Relaxed crystal structures

Y3N2 (R-3m), relaxed in optB86b-vdW:
{"group": "R-3m", "cell": {"a": 3.47, "c": 26.256}, "sites": [["Y", "3a", 0, 0, 0], ["Y", "6c", 0, 0, 0.2302], ["N", "6c", 0, 0, 0.3889]]}

Zr2PTe2 (R-3m), relaxed in optB86b-vdW:
{"group": "R-3m", "cell": {"a": 3.815, "c": 29.322}, "sites": [["Zr", "6c", 0, 0, 0.3823], ["P", "3a", 0, 0, 0], ["Te", "6c", 0, 0, 0.2196]]}

Ti2PTe2 (R-3m), relaxed in optB86b-vdW:
{"group": "R-3m", "cell": {"a": 3.63, "c": 28.501}, "sites": [["Ti", "6c", 0, 0, 0.3795], ["P", "3a", 0, 0, 0], ["Te", "6c", 0, 0, 0.2234]]}
